Relaxed structures: amorphous Tm0.7Si0.3O1.65 on GaN

The learned potential PET-MAD made the insulator by melting and quenching. DFT then relaxed each cell, the stacks only partly.

A periodic stack with two interfaces, and hydrogen caps where the channel is cut (Ga120H18N120O75Si12Tm28), relaxed in r2SCAN:
373
Lattice="9.5674 5.5237 0 -9.5674 5.5237 0 0 0 44.6388" pbc="T T T"
Ga 1.609 8.228 0.02
Ga 1.639 2.768 0.065
Ga 4.728 8.223 0.107
Ga 3.235 5.495 0.156
Ga -1.607 2.754 0.295
N 0.013 1.815 0.602
N -6.358 7.324 0.639
N -3.16 7.292 0.561
N -0.001 7.302 0.599
N -1.568 10.094 0.631
N 1.611 10.084 0.604
N -4.779 4.557 0.653
N -1.527 4.598 0.658
N 1.617 4.597 0.71
N 4.822 4.562 0.66
N 6.372 7.357 0.68
N 3.158 7.313 0.765
Ga -3.183 7.356 2.537
Ga 0.016 1.827 2.607
Ga -7.964 4.598 2.564
Ga -4.786 4.606 2.582
Ga -1.587 4.626 2.619
Ga 1.592 4.609 2.628
Ga 4.792 4.591 2.598
Ga -6.365 7.356 2.579
Ga -0.004 7.359 2.565
Ga 6.363 7.355 2.639
Ga -1.589 10.118 2.568
Ga 3.178 7.362 2.656
N 0 0 3.237
N -4.784 2.762 3.237
N -1.595 2.762 3.237
N 1.595 2.762 3.237
N 4.784 2.762 3.237
N -6.378 5.524 3.237
N -3.189 5.524 3.237
N 0 5.524 3.237
N 3.189 5.524 3.237
N 6.378 5.524 3.237
N -1.595 8.286 3.237
N 1.595 8.286 3.237
Ga 0 0 5.194
Ga -4.784 2.762 5.194
Ga -1.595 2.762 5.194
Ga 1.595 2.762 5.194
Ga 4.784 2.762 5.194
Ga -6.378 5.524 5.194
Ga -3.189 5.524 5.194
Ga 0 5.524 5.194
Ga 3.189 5.524 5.194
Ga 6.378 5.524 5.194
Ga -1.595 8.286 5.194
Ga 1.595 8.286 5.194
N -3.189 1.841 5.835
N 0 1.841 5.835
N 3.189 1.841 5.835
N -7.973 4.603 5.835
N -4.784 4.603 5.835
N -1.595 4.603 5.835
N 1.595 4.603 5.835
N 4.784 4.603 5.835
N 7.973 4.603 5.835
N -3.189 7.365 5.835
N 0 7.365 5.835
N 3.189 7.365 5.835
Ga -3.189 1.841 7.791
Ga 0 1.841 7.791
Ga 3.189 1.841 7.791
Ga -7.973 4.603 7.791
Ga -4.784 4.603 7.791
Ga -1.595 4.603 7.791
Ga 1.595 4.603 7.791
Ga 4.784 4.603 7.791
Ga 7.973 4.603 7.791
Ga -3.189 7.365 7.791
Ga 0 7.365 7.791
Ga 3.189 7.365 7.791
N 0 0 8.432
N -4.784 2.762 8.432
N -1.595 2.762 8.432
N 1.595 2.762 8.432
N 4.784 2.762 8.432
N -6.378 5.524 8.432
N -3.189 5.524 8.432
N 0 5.524 8.432
N 3.189 5.524 8.432
N 6.378 5.524 8.432
N -1.595 8.286 8.432
N 1.595 8.286 8.432
Ga 0 0 10.389
Ga -4.784 2.762 10.389
Ga -1.595 2.762 10.389
Ga 1.595 2.762 10.389
Ga 4.784 2.762 10.389
Ga -6.378 5.524 10.389
Ga -3.189 5.524 10.389
Ga 0 5.524 10.389
Ga 3.189 5.524 10.389
Ga 6.378 5.524 10.389
Ga -1.595 8.286 10.389
Ga 1.595 8.286 10.389
N -3.189 1.841 11.029
N 0 1.841 11.029
N 3.189 1.841 11.029
N -7.973 4.603 11.029
N -4.784 4.603 11.029
N -1.595 4.603 11.029
N 1.595 4.603 11.029
N 4.784 4.603 11.029
N 7.973 4.603 11.029
N -3.189 7.365 11.029
N 0 7.365 11.029
N 3.189 7.365 11.029
H -3.189 1.841 12.049
H 0 1.841 12.049
H 3.189 1.841 12.049
H -7.973 4.603 12.049
H -1.595 4.603 12.049
H 4.784 4.603 12.049
H -3.189 7.365 12.049
H 0 7.365 12.049
H 3.189 7.365 12.049
H -3.189 1.841 16.009
H 0 1.841 16.009
H 3.189 1.841 16.009
H -7.973 4.603 16.009
H -1.595 4.603 16.009
H 4.784 4.603 16.009
H -3.189 7.365 16.009
H 0 7.365 16.009
H 3.189 7.365 16.009
N -3.189 1.841 17.029
N 0 1.841 17.029
N 3.189 1.841 17.029
N -7.973 4.603 17.029
N -4.784 4.603 17.029
N -1.595 4.603 17.029
N 1.595 4.603 17.029
N 4.784 4.603 17.029
N 7.973 4.603 17.029
N -3.189 7.365 17.029
N 0 7.365 17.029
N 3.189 7.365 17.029
Ga 0 0 17.669
Ga -4.784 2.762 17.669
Ga -1.595 2.762 17.669
Ga 1.595 2.762 17.669
Ga 4.784 2.762 17.669
Ga -6.378 5.524 17.669
Ga -3.189 5.524 17.669
Ga 0 5.524 17.669
Ga 3.189 5.524 17.669
Ga 6.378 5.524 17.669
Ga -1.595 8.286 17.669
Ga 1.595 8.286 17.669
N 0 0 19.626
N -4.784 2.762 19.626
N -1.595 2.762 19.626
N 1.595 2.762 19.626
N 4.784 2.762 19.626
N -6.378 5.524 19.626
N -3.189 5.524 19.626
N 0 5.524 19.626
N 3.189 5.524 19.626
N 6.378 5.524 19.626
N -1.595 8.286 19.626
N 1.595 8.286 19.626
Ga -3.189 1.841 20.266
Ga 0 1.841 20.266
Ga 3.189 1.841 20.266
Ga -7.973 4.603 20.266
Ga -4.784 4.603 20.266
Ga -1.595 4.603 20.266
Ga 1.595 4.603 20.266
Ga 4.784 4.603 20.266
Ga 7.973 4.603 20.266
Ga -3.189 7.365 20.266
Ga 0 7.365 20.266
Ga 3.189 7.365 20.266
N -3.189 1.841 22.223
N 0 1.841 22.223
N 3.189 1.841 22.223
N -7.973 4.603 22.223
N -4.784 4.603 22.223
N -1.595 4.603 22.223
N 1.595 4.603 22.223
N 4.784 4.603 22.223
N 7.973 4.603 22.223
N -3.189 7.365 22.223
N 0 7.365 22.223
N 3.189 7.365 22.223
Ga 0 0 22.863
Ga -4.784 2.762 22.863
Ga -1.595 2.762 22.863
Ga 1.595 2.762 22.863
Ga 4.784 2.762 22.863
Ga -6.378 5.524 22.863
Ga -3.189 5.524 22.863
Ga 0 5.524 22.863
Ga 3.189 5.524 22.863
Ga 6.378 5.524 22.863
Ga -1.595 8.286 22.863
Ga 1.595 8.286 22.863
N 0 0 24.82
N -4.784 2.762 24.82
N -1.595 2.762 24.82
N 1.595 2.762 24.82
N 4.784 2.762 24.82
N -6.378 5.524 24.82
N -3.189 5.524 24.82
N 0 5.524 24.82
N 3.189 5.524 24.82
N 6.378 5.524 24.82
N -1.595 8.286 24.82
N 1.595 8.286 24.82
Ga 3.176 1.846 25.446
Ga -7.977 4.605 25.446
Ga -1.573 4.603 25.445
Ga -3.193 1.85 25.465
Ga 0.002 1.84 25.459
Ga -4.808 4.594 25.453
Ga 1.603 4.609 25.482
Ga 4.786 4.611 25.495
Ga 7.97 4.603 25.458
Ga -3.188 7.394 25.454
Ga -0.014 7.382 25.485
Ga 3.194 7.361 25.477
N -3.207 1.919 27.389
N -0.022 1.865 27.383
N 3.125 1.873 27.369
N -7.973 4.625 27.362
N 1.601 4.65 27.428
N 7.948 4.626 27.363
N -1.572 4.674 27.43
N -3.233 7.4 27.446
N -0.066 7.45 27.424
N 3.209 7.376 27.407
N -4.829 4.643 27.455
N 4.803 4.609 27.464
Ga -3.204 5.55 27.759
Ga -1.604 2.798 28.038
Ga 1.524 2.81 28.044
Ga 4.701 2.752 28.021
Ga 9.549 5.524 27.999
Ga -6.454 5.575 28.037
Ga 6.423 5.604 28.035
Ga 1.591 8.311 27.997
Ga -4.798 2.775 28.117
Ga 0.045 5.637 28.073
Ga 3.209 5.556 28.128
Ga -1.647 8.384 28.19
O -1.417 2.937 29.821
O 6.498 5.804 29.837
O 1.724 8.307 29.777
O -0.068 10.897 29.782
O 4.256 2.663 29.89
O 1.585 2.757 29.923
O -4.673 2.955 29.917
O 0.327 5.798 29.877
O -6.731 5.891 29.874
O -2.099 8.504 29.95
O 3.426 5.583 29.953
Si 2.878 1.908 30.47
Tm 5.135 4.531 30.77
Tm -1.374 1.078 31.026
Tm 1.862 6.645 31.117
Tm 1.365 9.962 31.105
Tm -0.435 4.266 31.158
Si -4.761 3.563 31.377
O -4.272 5.168 31.359
Tm -1.467 8.082 31.872
O -6.286 3.65 31.973
O 2.852 1.819 32.087
O -1.798 5.836 32.066
O 0.584 8.091 32.232
O 0.235 0.227 32.34
Si -3.385 6.05 32.396
O -3.682 7.645 32.369
O -0.955 2.713 32.489
O 1.148 4.971 32.537
O -3.934 2.803 32.555
O 6.984 5.742 32.616
O 4.319 4.833 32.658
Tm 4.081 2.906 33.579
Tm 0.757 1.741 33.651
Tm -6.04 4.946 33.781
O -1.424 9.238 33.833
O -3.68 5.455 33.879
Tm 5.086 6.479 33.865
Tm -2.266 3.677 34.049
Si 7.728 5.303 34.005
Si 1.165 4.765 34.178
O -0.098 3.821 34.61
O 2.436 3.845 34.636
O 1.795 9.775 34.564
O -6.878 6.758 34.708
O -0.882 0.877 34.789
O 1.253 6.275 34.807
Tm 0.368 8.33 34.827
O 6.391 5.149 34.967
O -3.295 2.236 35.165
O 3.631 6.476 35.546
O -4.509 7.971 35.46
O -5.21 4.221 35.583
O -1.752 6.929 35.968
Tm -2.624 8.868 35.985
Tm -3.863 5.862 36.281
Si 2.189 6.437 36.423
O -0.617 9.518 36.426
O -2.129 4.179 36.52
Tm -1.701 2.077 36.641
Tm 3.139 2.595 36.55
Tm -7.067 4.777 36.645
O 1.646 7.995 36.649
Tm 4.657 7.908 36.841
O 1.185 5.22 37
O -5.74 6.344 37.233
Tm -0.918 5.745 37.593
O 6.275 7.121 37.888
O 3.022 6.47 38.009
O -5.941 3.709 38.143
O 4.011 3.874 38.126
O 6.725 3.989 38.071
O 1.609 2.506 38.253
O -8.454 5.34 38.252
O -3.029 6.217 38.336
Tm -0.669 9.574 38.472
O -0.801 1.475 38.636
Si 0.797 1.279 38.89
Si 5.364 4 38.953
Tm 1.982 4.697 38.979
O -0.075 7.609 39.019
Tm 2.225 8.134 39.102
O -0.172 4.745 39.544
Si -3.485 6.611 39.813
Tm 6.863 6.788 39.829
O -4.001 8.194 39.968
O 5.464 5.141 40.094
O 1.05 1.02 40.534
O -4.786 5.897 40.458
O 8.267 5.121 40.578
O -2.949 3.154 40.68
O 0.863 9.367 40.707
O 2.568 3.769 40.82
O -2.162 6.47 40.779
O 3.546 7.985 40.785
O 1.879 6.175 40.985
Tm -1.455 4.483 41.211
Si 0.221 10.759 41.245
Tm -0.072 7.4 41.256
Tm -4.725 4.057 41.622
Tm -6.185 7.335 41.553
Tm 6.478 3.93 41.772
Si 1.907 4.626 42.064
Si 2.984 7.185 42.108
O 0.292 5.124 42.646
O -1.42 8.352 42.717
O -6.131 5.54 42.762
O -9.361 5.595 42.791
O 6.438 5.641 42.849
O 1.637 7.834 42.848
O -4.678 8.303 42.754
O 1.912 3.142 42.943
O -2.997 4.662 42.902
O 3.072 5.59 42.895
O 4.267 7.913 43.006
Ga -1.564 8.254 44.55
Ga -3.177 5.419 44.554
Ga -6.356 5.482 44.567
Ga 0.07 5.463 44.6
Ga 6.403 5.52 44.621
Ga -4.764 8.244 44.587
Ga 0.013 10.989 44.584

A periodic stack with two interfaces, and hydrogen caps where the channel is cut (Ga120H18N120O75Si12Tm28), relaxed in r2SCAN:
373
Lattice="9.5674 5.5237 0 -9.5674 5.5237 0 0 0 44.9834" pbc="T T T"
Ga -1.634 2.836 0.03
Ga 4.758 2.822 0.008
Ga 3.192 5.623 0.029
Ga 6.358 5.601 0.015
Ga -1.624 8.362 0.017
Ga 1.578 8.355 -0.004
Ga -3.246 5.568 0.054
Ga -0.08 5.577 0.062
Ga -0.016 0.064 0.162
N -3.21 1.922 0.643
N -0.008 1.937 0.595
N 3.155 1.917 0.647
N 1.556 4.704 0.625
N -3.188 7.413 0.626
N -0.034 7.417 0.62
N -1.637 4.648 0.682
N -7.97 4.668 0.655
N -4.83 4.674 0.653
N 4.767 4.672 0.654
N 7.937 4.658 0.698
N 3.156 7.459 0.659
Ga 3.184 1.847 2.58
Ga -3.195 1.852 2.591
Ga 0.004 1.864 2.588
Ga -7.959 4.609 2.598
Ga -4.795 4.61 2.588
Ga -1.601 4.607 2.623
Ga 1.593 4.614 2.584
Ga 4.782 4.611 2.593
Ga 7.96 4.607 2.624
Ga -3.189 7.372 2.591
Ga -0.002 7.374 2.592
Ga 3.186 7.38 2.594
N 0 0 3.237
N -4.784 2.762 3.237
N -1.595 2.762 3.237
N 1.595 2.762 3.237
N 4.784 2.762 3.237
N -6.378 5.524 3.237
N -3.189 5.524 3.237
N 0 5.524 3.237
N 3.189 5.524 3.237
N 6.378 5.524 3.237
N -1.595 8.286 3.237
N 1.595 8.286 3.237
Ga 0 0 5.194
Ga -4.784 2.762 5.194
Ga -1.595 2.762 5.194
Ga 1.595 2.762 5.194
Ga 4.784 2.762 5.194
Ga -6.378 5.524 5.194
Ga -3.189 5.524 5.194
Ga 0 5.524 5.194
Ga 3.189 5.524 5.194
Ga 6.378 5.524 5.194
Ga -1.595 8.286 5.194
Ga 1.595 8.286 5.194
N -3.189 1.841 5.834
N 0 1.841 5.834
N 3.189 1.841 5.834
N -7.973 4.603 5.834
N -4.784 4.603 5.834
N -1.595 4.603 5.834
N 1.595 4.603 5.834
N 4.784 4.603 5.834
N 7.973 4.603 5.834
N -3.189 7.365 5.834
N 0 7.365 5.834
N 3.189 7.365 5.834
Ga -3.189 1.841 7.792
Ga 0 1.841 7.792
Ga 3.189 1.841 7.792
Ga -7.973 4.603 7.792
Ga -4.784 4.603 7.792
Ga -1.595 4.603 7.792
Ga 1.595 4.603 7.792
Ga 4.784 4.603 7.792
Ga 7.973 4.603 7.792
Ga -3.189 7.365 7.792
Ga 0 7.365 7.792
Ga 3.189 7.365 7.792
N 0 0 8.432
N -4.784 2.762 8.432
N -1.595 2.762 8.432
N 1.595 2.762 8.432
N 4.784 2.762 8.432
N -6.378 5.524 8.432
N -3.189 5.524 8.432
N 0 5.524 8.432
N 3.189 5.524 8.432
N 6.378 5.524 8.432
N -1.595 8.286 8.432
N 1.595 8.286 8.432
Ga 0 0 10.389
Ga -4.784 2.762 10.389
Ga -1.595 2.762 10.389
Ga 1.595 2.762 10.389
Ga 4.784 2.762 10.389
Ga -6.378 5.524 10.389
Ga -3.189 5.524 10.389
Ga 0 5.524 10.389
Ga 3.189 5.524 10.389
Ga 6.378 5.524 10.389
Ga -1.595 8.286 10.389
Ga 1.595 8.286 10.389
N -3.189 1.841 11.029
N 0 1.841 11.029
N 3.189 1.841 11.029
N -7.973 4.603 11.029
N -4.784 4.603 11.029
N -1.595 4.603 11.029
N 1.595 4.603 11.029
N 4.784 4.603 11.029
N 7.973 4.603 11.029
N -3.189 7.365 11.029
N 0 7.365 11.029
N 3.189 7.365 11.029
H -3.189 1.841 12.049
H 0 1.841 12.049
H 3.189 1.841 12.049
H -7.973 4.603 12.049
H -1.595 4.603 12.049
H 4.784 4.603 12.049
H -3.189 7.365 12.049
H 0 7.365 12.049
H 3.189 7.365 12.049
H -3.189 1.841 16.009
H 0 1.841 16.009
H 3.189 1.841 16.009
H -7.973 4.603 16.009
H -1.595 4.603 16.009
H 4.784 4.603 16.009
H -3.189 7.365 16.009
H 0 7.365 16.009
H 3.189 7.365 16.009
N -3.189 1.841 17.029
N 0 1.841 17.029
N 3.189 1.841 17.029
N -7.973 4.603 17.029
N -4.784 4.603 17.029
N -1.595 4.603 17.029
N 1.595 4.603 17.029
N 4.784 4.603 17.029
N 7.973 4.603 17.029
N -3.189 7.365 17.029
N 0 7.365 17.029
N 3.189 7.365 17.029
Ga 0 0 17.669
Ga -4.784 2.762 17.669
Ga -1.595 2.762 17.669
Ga 1.595 2.762 17.669
Ga 4.784 2.762 17.669
Ga -6.378 5.524 17.669
Ga -3.189 5.524 17.669
Ga 0 5.524 17.669
Ga 3.189 5.524 17.669
Ga 6.378 5.524 17.669
Ga -1.595 8.286 17.669
Ga 1.595 8.286 17.669
N 0 0 19.626
N -4.784 2.762 19.626
N -1.595 2.762 19.626
N 1.595 2.762 19.626
N 4.784 2.762 19.626
N -6.378 5.524 19.626
N -3.189 5.524 19.626
N 0 5.524 19.626
N 3.189 5.524 19.626
N 6.378 5.524 19.626
N -1.595 8.286 19.626
N 1.595 8.286 19.626
Ga -3.189 1.841 20.266
Ga 0 1.841 20.266
Ga 3.189 1.841 20.266
Ga -7.973 4.603 20.266
Ga -4.784 4.603 20.266
Ga -1.595 4.603 20.266
Ga 1.595 4.603 20.266
Ga 4.784 4.603 20.266
Ga 7.973 4.603 20.266
Ga -3.189 7.365 20.266
Ga 0 7.365 20.266
Ga 3.189 7.365 20.266
N -3.189 1.841 22.223
N 0 1.841 22.223
N 3.189 1.841 22.223
N -7.973 4.603 22.223
N -4.784 4.603 22.223
N -1.595 4.603 22.223
N 1.595 4.603 22.223
N 4.784 4.603 22.223
N 7.973 4.603 22.223
N -3.189 7.365 22.223
N 0 7.365 22.223
N 3.189 7.365 22.223
Ga 0 0 22.863
Ga -4.784 2.762 22.863
Ga -1.595 2.762 22.863
Ga 1.595 2.762 22.863
Ga 4.784 2.762 22.863
Ga -6.378 5.524 22.863
Ga -3.189 5.524 22.863
Ga 0 5.524 22.863
Ga 3.189 5.524 22.863
Ga 6.378 5.524 22.863
Ga -1.595 8.286 22.863
Ga 1.595 8.286 22.863
N 0 0 24.82
N -4.784 2.762 24.82
N -1.595 2.762 24.82
N 1.595 2.762 24.82
N 4.784 2.762 24.82
N -6.378 5.524 24.82
N -3.189 5.524 24.82
N 0 5.524 24.82
N 3.189 5.524 24.82
N 6.378 5.524 24.82
N -1.595 8.286 24.82
N 1.595 8.286 24.82
Ga -1.582 10.118 25.39
Ga 0.011 1.844 25.485
Ga 3.18 1.843 25.477
Ga -4.78 4.598 25.485
Ga -1.585 4.597 25.503
Ga 1.589 4.591 25.489
Ga 4.77 4.584 25.462
Ga -3.188 7.354 25.463
Ga 0.023 7.351 25.459
Ga 3.191 7.363 25.471
Ga 6.383 7.36 25.466
Ga 1.586 10.124 25.464
N -1.545 10.035 27.276
N 0.042 1.809 27.426
N 1.606 4.544 27.423
N 4.759 4.497 27.421
N -6.378 7.313 27.412
N -3.142 7.281 27.415
N 0.105 7.298 27.396
N 3.212 7.336 27.418
N 6.395 7.264 27.422
N 1.567 10.107 27.427
N -4.775 4.549 27.451
N -1.557 4.539 27.469
Ga 6.417 5.378 27.879
Ga -1.514 8.183 27.931
Ga -6.399 5.489 28.007
Ga 3.178 5.481 28.021
Ga 9.519 5.507 28.007
Ga -1.57 2.657 28.095
Ga -3.152 5.446 28.097
Ga 0.058 5.48 28.129
Ga -4.756 8.134 28.068
Ga 4.818 8.21 28.081
Ga 1.646 8.289 28.069
Ga 1.623 2.724 28.193
O 6.54 4.509 29.547
O -1.12 8.246 29.743
O 8.924 5.435 29.793
O -1.587 2.541 29.902
O -6.531 5.442 29.872
O 3.246 5.497 29.873
O -4.796 7.813 29.924
O 4.848 8.162 29.894
O 1.697 2.767 29.988
O -3.118 5.348 29.955
O 0.143 5.566 29.975
O 2.008 8.496 29.951
Si -1.574 9.681 30.25
Tm 4.732 4.275 30.689
Si -7.21 4.317 30.884
Tm -1.42 4.369 30.957
Tm -4.721 5.978 31.089
Tm 1.809 6.563 31.095
Si 5.227 7.659 31.349
O 5.898 6.142 31.472
Tm -1.443 1.125 31.63
O 1.034 10.189 31.68
O -1.774 9.829 31.838
Tm 1.585 3.067 31.989
O -5.985 4.299 31.991
O -3.218 3.068 32.078
O 3.898 7.224 32.265
O -0.502 2.878 32.372
O 1.431 5.067 32.514
O 4.055 3.786 32.651
O -1.683 5.249 32.984
O -3.946 6.686 33.123
O 1.301 7.709 33.09
Tm -0.174 9.309 33.201
O 2.228 1.5 33.425
Tm 4.942 5.659 33.547
O -0.284 0.417 33.565
Si -2.488 6.42 33.802
O -1.401 7.603 33.814
Tm 3.266 8.562 33.904
Tm 0.316 6.013 34.017
Tm -2.276 3.219 34.14
Si -8.438 6.164 34.269
O 6.658 6.684 34.257
Tm -5.458 7.831 34.259
O -4.408 3.609 34.766
O -7.907 4.688 34.796
O -0.089 3.957 35.023
O 3.896 6.707 34.996
O -2.529 5.756 35.311
O 5.64 3.523 35.412
O 2.559 3.431 35.633
O 0.85 1.466 35.712
Si 0.995 3.124 35.917
O -5.67 6.483 35.946
O 0.254 6.573 36.105
Tm 5.694 6.944 36.24
Tm -4.303 4.901 36.425
O -2.46 3.087 36.583
O -1.252 8.739 36.675
Si -2.887 9.046 36.689
Tm -1.145 4.959 36.932
Tm -7.599 5.265 37.081
Tm 3.848 2.732 37.319
O 6.676 5.064 37.283
Si -0.084 7.67 37.264
O 0.483 3.51 37.428
O -5.93 4.196 37.58
O -3.572 7.962 37.728
O 1.214 8.497 37.755
O -2.98 5.019 38.225
O 5.043 7.403 38.18
O 2.471 1.516 38.277
O 3.55 4.562 38.361
O -0.832 6.713 38.363
O -9.105 5.42 38.875
Tm 3.213 8.165 38.941
Tm -3.016 3.036 39.079
Tm 0.784 2.328 39.204
Tm 7.759 5.032 39.154
Tm -2.797 6.749 39.512
O -1.271 1.876 39.804
Si 3.181 4.747 39.868
O -2.339 8.755 40.124
O 1.799 3.91 40.333
Si -8.357 5.148 40.327
O -7.01 4.295 40.388
O 2.879 6.284 40.412
O -4.634 2.956 40.514
O 6.571 5.803 40.776
O -4.619 6.589 40.79
O -1.987 4.756 40.918
O 1.291 1.098 41.026
O 4.205 4.17 41.011
O -0.066 9.878 41.098
Tm -5.007 4.667 41.777
Tm 4.7 6.723 41.837
Tm -1.374 1.205 41.907
Tm 3.295 2.093 41.866
Tm 6.21 3.832 41.862
Tm 1.553 5.088 42.161
Si -1.786 4.656 42.5
Si -0.067 9.426 42.681
O -4.875 2.894 43.148
O -1.609 3.066 43.053
O 1.77 3.205 43.114
O -0.41 5.41 43.104
O -6.283 5.801 43.108
O -1.477 8.685 43.099
O 4.868 2.811 43.201
O -3.121 5.277 43.199
O 6.419 5.756 43.167
O 3.144 5.887 43.203
O 1.188 8.559 43.161
O 9.408 5.437 43.297
Ga 1.612 2.87 44.918
Ga -6.399 5.616 44.919
Ga -4.821 2.843 44.955
